Relaxed structures from a DFT study of interstitial O near the interface of amorphous Al2O3 on amorphous InGaZnO4

They can include metastable forms and reference structures, such as a clean host or a free molecule. Learned potentials proposed many of the starting structures, and made any amorphous part.

A periodic cell (Al52Ga20In20O159Zn20, charge +2), relaxed in r2SCAN:
271
Lattice="11 0 0 0 11 0 0 0 25.6374" pbc="T T T"
Ga 8.275 3.74 0.305
O 7.588 9.486 0.252
O 0.283 9.923 0.262
In 2.578 3.95 0.509
Zn 6.899 0.241 0.648
Zn 3.564 0.527 0.675
O 5.71 7.183 0.669
Ga 5.697 5.295 1.11
O 8.978 5.301 1.098
In 3.581 7.508 1.08
O 1.398 7.716 1.135
In 9.422 9.094 1.103
O 5.881 3.225 1.192
In 10.96 6.142 1.16
O 3.843 5.387 1.334
O 3.099 2.195 1.626
O 9.08 2.696 1.637
O 3.381 9.777 1.572
Zn 10.993 2.881 1.657
O 0.408 0.968 1.767
Zn 1.505 9.639 1.839
O 0.928 4.465 2.182
O 5.807 0.281 2.303
O 9.681 7.502 2.548
Ga 5.844 2.091 2.582
O 8.856 10.553 2.574
O 6.421 5.538 2.897
Zn 8.475 5.778 2.967
O 4.368 7.685 3.097
Ga 10.436 0.281 3.159
Ga 2.893 1.996 3.421
In 4.388 9.877 3.436
O 0.462 9.693 3.504
Zn 8.877 2.807 3.557
O 1.13 6.702 3.709
O 7.18 2.023 3.861
O 4.636 2.665 3.894
Zn 5.035 4.666 4.018
Ga 1.379 4.848 3.959
Ga 10.792 7.944 3.97
O 2.986 0.32 4.112
O 1.682 2.976 4.344
O 9.347 4.509 4.253
Zn 2.942 7.103 4.267
In 6.098 7.308 4.327
In 7.509 10.896 4.267
O 6.128 9.373 4.439
O 10.12 1.434 4.551
O 3.244 5.172 4.569
Zn 1.704 10.141 4.989
O 7.983 6.876 5.054
O 3.067 8.8 5.136
Ga 5.723 2.343 5.515
Zn 0.116 2.882 5.614
O 6.193 4.159 5.588
O 8.855 10.089 5.684
O 10.716 8.073 5.768
O 0.847 4.843 5.857
O 6.611 0.844 6.01
In 8.308 4.953 5.975
O 5.134 6.755 6.162
In 2.792 3.981 6.339
O 4.117 2.251 6.558
Zn 0.336 6.47 6.705
In 8.744 8.209 6.67
O 0.97 10.686 6.7
In 9.893 0.497 6.783
O 9.681 2.633 7.043
In 3.95 8.228 6.954
Zn 2.735 0.841 7.074
O 1.481 2.482 7.133
Zn 5.656 5.313 7.417
O 9.469 6.212 7.383
O 4.211 10.314 7.375
O 1.826 7.575 7.573
In 6.388 10.75 7.737
O 7.431 4.44 7.83
O 7.034 8.728 7.85
Ga 0.883 9.184 7.801
O 3.979 4.438 8.022
O 8.401 0.376 8.328
O 10.165 8.913 8.425
In 8.025 2.531 8.523
Ga 4.348 2.632 8.511
O 6.015 1.825 8.626
In 0.219 3.041 8.715
Zn 8.618 5.472 9.015
O 10.915 0.985 9.146
O 3.278 1.101 9.081
O 4.196 8.223 9.08
O 1.939 9.671 9.33
Ga 3.854 10.125 9.269
O 5.882 5.987 9.374
Zn 2.245 7.525 9.557
O 9.462 3.787 9.66
In 6.287 8.041 9.681
Zn 1.559 0.484 9.961
O 1.603 3.875 10.006
Ga 10.011 7.933 9.997
O 5.639 10.319 9.958
O 8.356 7.047 10.156
In 9.365 0.147 10.268
O 0.453 6.89 10.346
O 4.462 3.296 10.38
Ga 4.606 5.161 10.377
Zn 5.991 1.319 10.538
O 7.918 1.687 10.603
O 3.111 6.309 10.769
Ga 2.781 2.94 11.126
O 9.68 9.323 11.198
O 2.104 1.326 11.593
In 1.155 5.32 11.602
In 9.177 2.919 11.699
O 3.451 9.262 11.786
Zn 7.969 6.392 11.959
Ga 4.153 7.338 12.035
O 5.908 8.191 11.996
O 10.155 0.925 12.156
O 5.168 5.655 12.153
Zn 5.137 10.173 12.219
O 5.279 1.086 12.28
O 10.976 3.634 12.34
O 8.187 4.623 12.418
O 2.738 4.115 12.55
Ga 0.834 1.194 12.892
Ga 9.829 9.02 13.009
O 8.391 7.782 13.252
O 0.544 8.322 13.315
Ga 2.321 9.153 13.267
Zn 4.33 4.507 13.505
O 3.137 7.349 13.528
Ga 6.157 1.852 13.637
O 8.008 2.147 13.657
O 0.531 5.616 13.656
Ga 6.698 8.308 13.789
O 1.524 10.771 13.843
O 6.014 3.671 13.949
O 6.404 10.091 14.039
Al 10.959 4.007 14.126
Al 7.755 4.129 14.053
O 0.369 2.196 14.388
O 9.535 10.045 14.491
Al 0.615 7.064 14.566
In 9.409 1.121 14.864
O 3.78 3.022 14.933
O 9.333 3.901 14.921
O 7.39 5.659 15.001
O 3.114 9.276 15.07
O 5.653 7.583 15.229
Al 3.599 7.531 15.312
O 5.696 1.356 15.396
O 2.525 3.508 15.377
O 4.034 5.655 15.365
O 10.18 7.328 15.547
Al 1.942 10.48 15.607
O 1.887 6.872 15.738
Al 6.402 10.782 15.667
Al 5.753 5.753 15.844
O 0.52 4.255 16.031
Al 2.299 5.171 16.036
Al 8.643 6.529 15.969
Al 9.771 9.069 15.993
Al 1.129 2.451 16.108
O 2.186 1.077 16.243
O 8.017 0.217 16.309
Al 4.904 2.649 16.313
O 8.125 8.276 16.28
O 0.418 9.757 16.337
O 10.427 1.913 16.664
Al 9.723 3.649 16.742
O 5.771 4.135 16.728
O 5.553 9.735 16.785
Al 6.49 8.2 16.974
O 8.885 5.238 17.197
O 8.02 2.862 17.284
O 3.912 7.698 17.271
O 6.583 6.402 17.407
Al 7.253 4.42 17.649
O 2.708 10.233 17.619
Al 7.922 1.185 17.81
O 4.294 2.004 17.812
O 2.448 5.237 17.794
Al 4.159 9.355 17.807
O 1.508 2.643 18.026
Al 0.947 9.65 18.048
Al 2.622 1.125 18.083
Al 2.691 6.909 18.319
O 10.291 3.595 18.547
O 1.356 8.018 18.545
O 6.464 0.572 18.602
O 10.164 9.154 18.561
Al 10.844 1.844 18.685
Al 1.131 4.341 18.679
O 6.754 8.525 18.73
O 0.859 0.262 18.824
O 9.291 0.889 18.866
O 0.116 5.81 18.925
Al 7.197 6.825 19.198
Al 9.444 5.113 19.276
Al 10.686 7.51 19.278
Al 5.115 1.576 19.411
O 7.47 4.811 19.361
O 8.94 6.894 19.383
O 4.528 9.389 19.598
Al 9.455 10.337 19.681
O 3.362 0.963 19.798
Al 6.361 10.004 19.784
O 3.433 6.758 19.918
O 1.883 4.27 20.347
O 5.975 2.854 20.423
O 5.921 6.43 20.375
O 0.45 1.962 20.457
O 7.966 10.202 20.519
Al 0.951 0.234 20.725
Al 4.81 7.809 20.729
O 5.552 0.408 20.841
Al 6.131 4.665 20.813
O 2.087 9.827 20.852
Al 3.766 10.57 20.901
O 9.769 4.745 20.983
O 0.122 7.521 21.012
Al 2.945 5.512 21.061
O 10.44 10.378 21.096
Al 1.307 3.03 21.499
O 6.156 8.831 21.452
O 4.364 4.611 21.651
Al 6.582 1.695 21.802
Al 1.678 8.237 21.793
Al 0.046 5.807 21.859
O 3.591 8.225 22.015
O 1.805 6.317 22.148
Al 7.567 9.635 22.142
O 8.254 2.363 22.244
O 7.177 4.885 22.315
Al 8.85 4.207 22.412
O 0.983 0.51 22.539
O 2.701 2.47 22.5
O 0.458 4.015 22.657
O 3.865 10.957 22.732
Al 4.138 3.399 22.931
Al 10.593 10.269 22.89
O 6.969 0.13 22.995
O 9.041 9.096 22.994
O 5.613 2.441 23.117
O 9.779 5.976 23.118
Al 2.464 0.866 23.311
O 0.762 8.893 23.286
O 5.013 6.443 23.637
Al 4.144 7.921 23.644
Al 6.574 5.775 23.735
Al 5.338 10.838 23.727
Al 9.264 7.494 23.791
Al 8.695 1.726 23.863
O 9.988 0.537 24.197
O 9.311 3.55 24.201
O 7.57 7.182 24.214
Al 0.099 3.935 24.348
O 5.364 9.136 24.256
O 4.061 3.493 24.697
O 2.823 8.058 24.766
O 2.149 0.534 24.971
Al 5.71 2.663 25.023
Al 1.044 8.412 25.025
O 6.69 4.613 25.107
O 5.191 0.829 25.204
O 7.506 1.963 25.183
O 1.003 5.151 25.22
Al 6.559 8.24 25.226
O 10.262 7.685 25.25
O 0.572 2.575 25.361
Al 0.445 0.746 25.523

A periodic cell (Al52Ga20In20O159Zn20, charge +2), relaxed in r2SCAN:
271
Lattice="11 0 0 0 11 0 0 0 25.6374" pbc="T T T"
O 7.582 9.473 0.23
Ga 8.302 3.748 0.3
O 0.286 9.908 0.252
In 2.587 3.942 0.501
Zn 6.962 0.241 0.714
Zn 3.564 0.526 0.692
O 5.714 7.176 0.676
Ga 5.698 5.288 1.084
O 8.978 5.315 1.107
In 3.585 7.504 1.095
In 9.417 9.087 1.055
O 5.856 3.225 1.182
In 10.961 6.139 1.179
O 1.4 7.713 1.153
O 3.846 5.373 1.345
O 9.102 2.695 1.622
Zn 0.012 2.886 1.646
O 3.341 9.811 1.623
O 3.094 2.191 1.655
O 0.407 0.964 1.75
Zn 1.464 9.635 1.858
O 0.934 4.472 2.187
O 5.819 0.288 2.378
O 8.77 10.626 2.443
O 9.624 7.544 2.54
Ga 5.774 2.123 2.582
O 6.387 5.545 2.883
Zn 8.437 5.821 2.955
Ga 10.348 0.304 3.084
O 4.285 7.689 3.108
Ga 2.825 2.019 3.446
Zn 8.834 2.88 3.514
O 0.371 9.728 3.5
In 4.251 9.876 3.52
O 1.014 6.709 3.724
O 7.135 2.118 3.839
O 4.574 2.699 3.901
Zn 4.945 4.707 3.957
Ga 1.312 4.868 3.982
Ga 10.705 7.983 3.983
In 7.346 10.924 4.117
O 2.898 0.371 4.21
O 9.348 4.554 4.254
Zn 2.838 7.117 4.258
In 6.02 7.321 4.297
O 1.609 3.004 4.359
O 10.08 1.472 4.484
O 6.004 9.386 4.494
O 3.175 5.192 4.587
O 7.916 6.892 5.001
Zn 1.565 10.191 5.036
O 2.913 8.826 5.126
Ga 5.691 2.432 5.499
O 8.738 10.059 5.455
Zn 0.102 2.938 5.642
O 6.133 4.255 5.554
O 10.627 8.127 5.789
O 6.566 0.905 5.937
O 0.817 4.897 5.916
In 8.283 4.994 5.957
O 5.035 6.819 6.13
In 2.761 4.055 6.4
In 9.725 0.547 6.462
O 4.122 2.349 6.598
In 8.633 8.242 6.578
Zn 0.257 6.527 6.738
O 0.775 10.751 6.725
In 3.828 8.271 6.926
Zn 2.719 0.925 7.041
O 9.689 2.639 7.023
O 1.47 2.505 7.154
Zn 5.631 5.361 7.325
O 4.105 10.382 7.276
O 9.371 6.3 7.397
O 1.701 7.678 7.611
In 6.309 10.805 7.632
O 7.404 4.431 7.781
O 7.004 8.805 7.774
Ga 0.759 9.286 7.871
O 8.386 0.42 8.12
O 3.975 4.517 8.065
In 8.036 2.544 8.503
Ga 4.356 2.692 8.563
O 10.057 9.067 8.614
O 6.029 1.879 8.652
In 0.179 3.039 8.736
Zn 8.493 5.52 9.02
O 4.14 8.316 9.047
O 3.271 1.148 9.087
O 5.88 6.098 9.2
Ga 3.821 10.222 9.172
O 1.901 9.76 9.332
O 10.877 1.16 9.6
O 9.381 3.812 9.643
Zn 2.2 7.617 9.575
In 6.266 8.138 9.617
O 5.65 10.359 9.767
In 9.311 10.905 9.948
O 1.578 3.931 9.961
Zn 1.59 0.52 10.084
Ga 9.908 7.928 10.127
Ga 4.601 5.267 10.231
O 8.25 7.073 10.212
O 0.411 6.949 10.335
O 4.424 3.405 10.39
Zn 6.082 1.211 10.518
O 8.028 1.485 10.586
O 3.138 6.398 10.733
Ga 2.75 3.036 11.147
O 9.743 9.389 11.304
In 1.013 5.354 11.536
O 2.118 1.409 11.675
In 9.197 2.819 11.67
O 3.337 9.281 11.834
O 5.395 5.895 11.909
Ga 4.213 7.502 11.901
O 5.887 8.466 11.947
Zn 7.463 6.272 11.953
O 5.19 1.105 12.181
O 10.945 3.647 12.278
Zn 4.986 10.241 12.34
O 8.226 4.573 12.387
O 2.606 4.272 12.493
O 10.078 1.109 12.822
Ga 0.923 1.25 13.053
Ga 9.786 8.956 13.109
O 8.304 7.761 13.174
Ga 2.244 9.116 13.316
Zn 3.897 5.23 13.43
O 0.545 8.267 13.42
O 3.351 7.214 13.5
Ga 5.906 1.845 13.644
O 0.473 5.64 13.626
O 5.072 3.57 13.749
O 7.666 2.301 13.796
Ga 6.715 8.447 13.764
O 1.543 10.754 13.916
Al 0.141 3.984 14.087
Al 7.966 4.121 14.07
O 6.091 4.463 14.089
O 6.278 10.205 14.068
O 1.093 2.515 14.33
O 9.506 9.959 14.603
Al 0.622 6.981 14.672
In 9.292 1.117 14.813
O 9.527 3.666 14.854
O 3.119 9.188 15.042
O 7.697 5.627 15.06
O 5.786 7.563 15.191
O 5.34 1.416 15.378
O 4.14 5.692 15.416
Al 3.672 7.49 15.358
Al 5.92 5.646 15.672
O 1.989 6.756 15.714
O 10.249 7.284 15.704
Al 1.999 10.434 15.659
Al 6.22 10.905 15.698
O 3.096 3.406 15.886
Al 1.454 2.504 16.1
O 0.703 4.266 16.064
Al 2.474 5.052 16.141
Al 9.856 9.028 16.092
O 7.856 0.335 16.229
Al 8.702 6.544 16.188
O 2.321 0.995 16.31
Al 4.629 2.74 16.411
O 8.21 8.301 16.397
O 0.508 9.694 16.377
O 10.607 1.858 16.5
Al 9.885 3.555 16.706
O 5.838 4.056 16.663
O 5.551 9.713 16.787
Al 6.532 8.182 16.933
O 9.017 5.125 17.237
O 8.141 2.807 17.264
O 6.741 6.35 17.324
O 3.979 7.657 17.301
Al 7.322 4.331 17.599
O 2.773 10.144 17.676
Al 7.932 1.153 17.802
O 4.352 1.936 17.937
O 2.53 5.216 17.898
Al 4.232 9.296 17.879
O 1.594 2.574 18.076
Al 1.024 9.582 18.084
Al 2.687 1.047 18.154
Al 2.767 6.877 18.371
O 10.384 3.502 18.528
O 6.517 0.506 18.648
O 1.399 7.943 18.571
O 10.216 9.095 18.554
Al 10.934 1.768 18.65
Al 1.196 4.28 18.699
O 6.732 8.457 18.72
O 0.923 0.197 18.842
O 9.362 0.802 18.768
O 0.159 5.736 18.96
Al 9.481 5.028 19.226
Al 7.222 6.755 19.156
O 7.484 4.738 19.322
O 8.972 6.829 19.318
Al 10.72 7.441 19.272
Al 5.16 1.502 19.483
O 4.574 9.334 19.657
Al 9.505 10.289 19.667
Al 6.409 9.942 19.807
O 3.385 0.88 19.888
O 3.487 6.733 19.975
O 1.913 4.222 20.383
O 5.97 6.371 20.363
O 0.481 1.904 20.459
O 6.022 2.79 20.467
O 8.021 10.143 20.519
Al 1.003 0.188 20.734
Al 6.174 4.608 20.801
Al 4.873 7.751 20.773
O 5.605 0.339 20.891
O 2.104 9.757 20.868
O 9.773 4.7 20.96
O 0.135 7.472 21.012
Al 3.795 10.476 20.965
Al 2.981 5.462 21.082
O 10.478 10.345 21.092
Al 1.322 2.976 21.511
O 6.226 8.764 21.479
O 4.403 4.56 21.657
Al 6.62 1.646 21.836
Al 0.064 5.756 21.835
Al 1.703 8.186 21.801
O 3.634 8.226 22.034
O 1.829 6.282 22.153
Al 7.615 9.604 22.156
O 8.285 2.326 22.264
O 7.203 4.842 22.314
Al 8.877 4.168 22.408
O 1.02 0.466 22.548
O 2.716 2.441 22.525
O 0.455 3.974 22.65
O 3.897 10.925 22.776
Al 4.166 3.355 22.936
Al 10.627 10.236 22.889
O 7.017 0.093 23.03
O 9.086 9.067 23.006
O 5.631 2.38 23.146
O 9.801 5.936 23.104
Al 2.493 0.837 23.328
O 0.789 8.853 23.289
O 5.039 6.426 23.625
Al 6.596 5.75 23.72
Al 4.165 7.901 23.663
Al 9.291 7.454 23.783
Al 5.376 10.821 23.767
Al 8.712 1.698 23.886
O 10.016 0.521 24.2
O 9.327 3.533 24.215
O 7.594 7.156 24.211
Al 0.113 3.93 24.347
O 5.375 9.114 24.271
O 4.079 3.47 24.702
O 2.841 8.035 24.786
O 2.162 0.517 24.985
Al 5.726 2.631 25.038
Al 1.059 8.388 25.031
O 6.71 4.602 25.108
O 7.522 1.947 25.205
O 1.008 5.149 25.225
O 10.282 7.654 25.246
Al 6.571 8.21 25.22
O 5.217 0.8 25.256
O 0.604 2.571 25.355
Al 0.456 0.738 25.513

A periodic cell (Al52Ga20In20O159Zn20, charge +2), relaxed in r2SCAN:
271
Lattice="11 0 0 0 11 0 0 0 25.6374" pbc="T T T"
O 7.577 9.485 0.222
O 0.28 9.918 0.249
Ga 8.297 3.757 0.305
In 2.583 3.95 0.499
Zn 6.97 0.256 0.711
Zn 3.565 0.532 0.692
O 5.704 7.187 0.661
In 9.41 9.093 1.05
Ga 5.696 5.302 1.077
O 8.975 5.326 1.101
In 3.583 7.515 1.091
O 5.861 3.24 1.172
In 10.954 6.151 1.183
O 1.396 7.723 1.152
O 3.843 5.384 1.339
O 9.092 2.688 1.616
Zn 10.998 2.898 1.642
O 3.327 9.824 1.631
O 0.41 0.976 1.747
O 3.097 2.198 1.65
Zn 1.451 9.642 1.856
O 0.928 4.479 2.184
O 5.806 0.291 2.368
O 8.755 10.637 2.43
O 9.607 7.558 2.544
Ga 5.755 2.127 2.562
O 6.388 5.569 2.872
Zn 8.432 5.827 2.946
Ga 10.332 0.322 3.064
O 4.285 7.706 3.103
Ga 2.824 2.03 3.441
Zn 8.815 2.902 3.504
O 0.349 9.739 3.493
In 4.24 9.89 3.523
O 0.99 6.722 3.716
O 7.122 2.119 3.816
O 4.57 2.714 3.884
Zn 4.949 4.722 3.95
Ga 1.304 4.883 3.974
Ga 10.682 7.997 3.992
In 7.338 10.928 4.105
O 2.894 0.391 4.232
Zn 2.818 7.133 4.225
O 9.33 4.566 4.263
In 6.019 7.335 4.296
O 1.613 3.018 4.357
O 10.066 1.484 4.466
O 5.989 9.402 4.504
O 3.172 5.214 4.565
O 7.914 6.921 5.013
Zn 1.544 10.199 5.018
O 2.892 8.833 5.114
O 8.726 10.047 5.445
Ga 5.721 2.447 5.466
O 6.144 4.265 5.531
Zn 0.086 2.957 5.624
O 10.634 8.145 5.803
O 6.613 0.931 5.935
O 0.812 4.904 5.903
In 8.245 5.014 5.958
O 5.062 6.832 6.141
In 9.712 0.549 6.43
In 2.765 4.053 6.357
O 4.138 2.343 6.551
In 8.629 8.251 6.597
Zn 0.245 6.522 6.737
O 0.758 10.756 6.71
In 3.815 8.26 6.9
Zn 2.729 0.939 6.963
O 9.704 2.624 7.017
O 1.473 2.506 7.126
O 4.133 10.393 7.22
Zn 5.612 5.366 7.356
O 9.36 6.315 7.404
O 1.704 7.665 7.608
In 6.314 10.834 7.625
O 7.396 4.432 7.794
O 7.019 8.851 7.831
Ga 0.748 9.268 7.829
O 3.955 4.504 8.026
O 8.402 0.419 8.114
In 8.06 2.551 8.479
Ga 4.361 2.705 8.503
O 6.038 1.872 8.611
O 10.064 9.053 8.619
In 0.22 3.038 8.722
O 3.259 1.179 9.039
Zn 8.497 5.513 9.032
O 4.136 8.335 9.012
Ga 3.785 10.246 9.08
O 5.88 6.087 9.265
O 1.892 9.794 9.275
O 9.427 3.81 9.613
Zn 2.223 7.626 9.58
In 6.242 8.12 9.617
O 10.85 1.216 9.71
O 5.546 10.402 9.844
In 9.312 10.882 9.935
O 1.65 3.866 9.976
Zn 1.582 0.541 10.06
Ga 9.928 7.889 10.12
O 8.26 7.05 10.248
O 0.446 6.929 10.346
O 4.523 3.378 10.367
Ga 4.669 5.252 10.354
Zn 6.067 1.38 10.513
O 8.028 1.482 10.576
O 3.178 6.39 10.75
Ga 2.852 2.984 11.144
O 9.717 9.355 11.292
In 1.14 5.326 11.523
In 9.311 2.76 11.597
O 2.221 1.351 11.673
O 3.198 9.216 11.784
Zn 4.798 10.304 11.864
O 5.414 5.923 12.028
Zn 7.493 6.249 12.026
Ga 4.184 7.507 11.951
O 5.791 8.565 12.002
O 5.24 1.094 12.198
O 10.975 3.681 12.265
O 8.223 4.48 12.35
O 2.754 4.223 12.476
O 10.171 1.071 12.786
Ga 0.999 1.265 13.038
Ga 9.749 8.909 13.086
O 8.208 7.778 13.203
Ga 2.192 9.132 13.326
O 0.514 8.249 13.404
Zn 3.888 5.283 13.49
O 3.302 7.211 13.536
O 6.18 3.523 13.567
O 0.652 5.61 13.626
Ga 6.207 1.346 13.684
O 7.906 2.07 13.829
Ga 6.631 8.58 13.762
O 1.509 10.757 13.949
Al 7.983 3.97 14.021
Al 0.162 3.989 14.06
O 6.447 10.383 14.194
O 1.091 2.518 14.334
O 5.244 4.104 14.304
O 9.499 9.9 14.584
Al 0.624 6.969 14.657
O 9.552 3.77 14.838
In 9.462 0.999 14.855
O 7.478 5.454 14.973
O 3.092 9.207 15.038
O 5.734 7.627 15.178
O 5.467 1.456 15.428
Al 3.629 7.534 15.396
O 4.077 5.755 15.493
O 10.164 7.215 15.581
Al 1.975 10.43 15.691
Al 5.828 5.603 15.751
O 1.938 6.8 15.774
O 3.09 3.432 15.899
Al 6.311 10.949 15.898
Al 8.595 6.469 16.032
Al 1.454 2.522 16.105
O 0.698 4.271 16.095
Al 9.811 8.958 16.068
Al 2.425 5.073 16.173
O 7.989 0.256 16.344
O 2.303 1.005 16.316
O 8.165 8.234 16.344
Al 4.618 2.73 16.407
O 0.459 9.665 16.378
O 10.608 1.874 16.485
Al 9.883 3.581 16.683
O 5.783 4.056 16.761
O 5.523 9.715 16.818
Al 6.493 8.171 16.92
O 8.136 2.802 17.234
O 8.96 5.137 17.169
O 6.687 6.347 17.291
O 3.953 7.675 17.322
Al 7.32 4.309 17.603
O 2.73 10.14 17.659
Al 7.978 1.174 17.849
O 4.326 1.91 17.927
O 2.518 5.229 17.925
Al 4.196 9.309 17.898
O 1.576 2.587 18.091
Al 0.976 9.585 18.093
Al 2.661 1.052 18.164
Al 2.738 6.892 18.39
O 10.355 3.519 18.517
O 6.514 0.521 18.617
O 1.374 7.959 18.595
O 10.188 9.102 18.575
Al 10.936 1.799 18.697
Al 1.174 4.302 18.704
O 6.731 8.455 18.703
O 0.909 0.208 18.848
O 9.376 0.851 18.845
O 0.131 5.75 18.937
Al 7.212 6.757 19.142
Al 9.468 5.041 19.24
O 7.49 4.739 19.314
O 8.952 6.83 19.336
Al 10.695 7.446 19.292
Al 5.148 1.502 19.475
O 4.565 9.339 19.658
Al 9.502 10.305 19.689
Al 6.402 9.934 19.8
O 3.372 0.875 19.891
O 3.47 6.749 19.988
O 5.955 6.367 20.34
O 1.889 4.247 20.391
O 0.485 1.918 20.479
O 6.016 2.793 20.454
O 8.008 10.153 20.516
Al 1 0.196 20.748
Al 6.161 4.61 20.796
Al 4.866 7.749 20.776
O 5.604 0.34 20.872
O 2.091 9.761 20.87
O 9.779 4.699 20.965
O 0.122 7.471 21.025
Al 3.785 10.471 20.973
Al 2.971 5.474 21.092
O 10.472 10.358 21.109
Al 1.322 2.995 21.524
O 6.227 8.759 21.464
O 4.395 4.561 21.646
Al 6.617 1.648 21.83
Al 0.066 5.765 21.847
Al 1.69 8.19 21.803
O 3.632 8.256 22.032
O 1.833 6.296 22.173
Al 7.607 9.607 22.154
O 8.279 2.335 22.262
O 7.196 4.852 22.304
Al 8.871 4.183 22.409
O 2.715 2.45 22.525
O 1.02 0.472 22.56
O 0.461 3.992 22.663
O 3.897 10.941 22.774
Al 4.164 3.365 22.934
Al 10.622 10.244 22.901
O 7.003 0.097 23.018
O 9.078 9.076 23.008
O 5.628 2.39 23.137
O 9.791 5.938 23.108
Al 2.493 0.849 23.332
O 0.782 8.86 23.294
O 5.032 6.438 23.595
Al 6.588 5.762 23.71
Al 4.158 7.911 23.658
Al 9.286 7.461 23.782
Al 5.372 10.832 23.769
Al 8.715 1.717 23.885
O 10.012 0.533 24.203
O 9.324 3.541 24.215
O 7.586 7.167 24.203
O 5.371 9.124 24.264
Al 0.107 3.947 24.354
O 4.077 3.482 24.698
O 2.839 8.048 24.786
O 2.163 0.527 24.989
Al 5.726 2.644 25.03
Al 1.054 8.395 25.032
O 6.706 4.613 25.097
O 7.518 1.955 25.196
O 1.005 5.164 25.23
O 10.276 7.663 25.246
Al 6.567 8.223 25.214
O 5.215 0.813 25.254
O 0.604 2.584 25.354
Al 0.456 0.75 25.513
